Relaxed structures from a DFT study of gaseous SiH2MeCl; name: chloro(methyl)silane

They can include metastable forms and fragments. An ion may have rearranged or come apart. Learned potentials proposed many of the starting structures.

The cation of SiH2MeCl (1 C, 1 Cl, 5 H and 1 Si atoms, charge +1, doublet), relaxed in ωB97X-D3(BJ):
8
pbc="F F F"
Si -0.993 0.141 0.345
H -1.19 -1.114 1.082
H -0.839 1.415 1.058
C 1.101 -0.155 -0.241
H 1.463 -0.195 0.789
H 1.03 -1.091 -0.792
H 1.285 0.755 -0.809
Cl -1.857 0.244 -1.432

The anion of SiH2MeCl (1 C, 1 Cl, 5 H and 1 Si atoms, charge -1, doublet), relaxed in ωB97X-D3(BJ):
8
pbc="F F F"
Si -0.91 0.391 0.201
H -1.591 -0.792 0.827
H -0.804 1.324 1.44
C 0.925 -0.066 -0.041
H 1.411 -0.282 0.917
H 1.01 -0.934 -0.697
H 1.461 0.765 -0.513
Cl -1.503 -0.407 -2.134
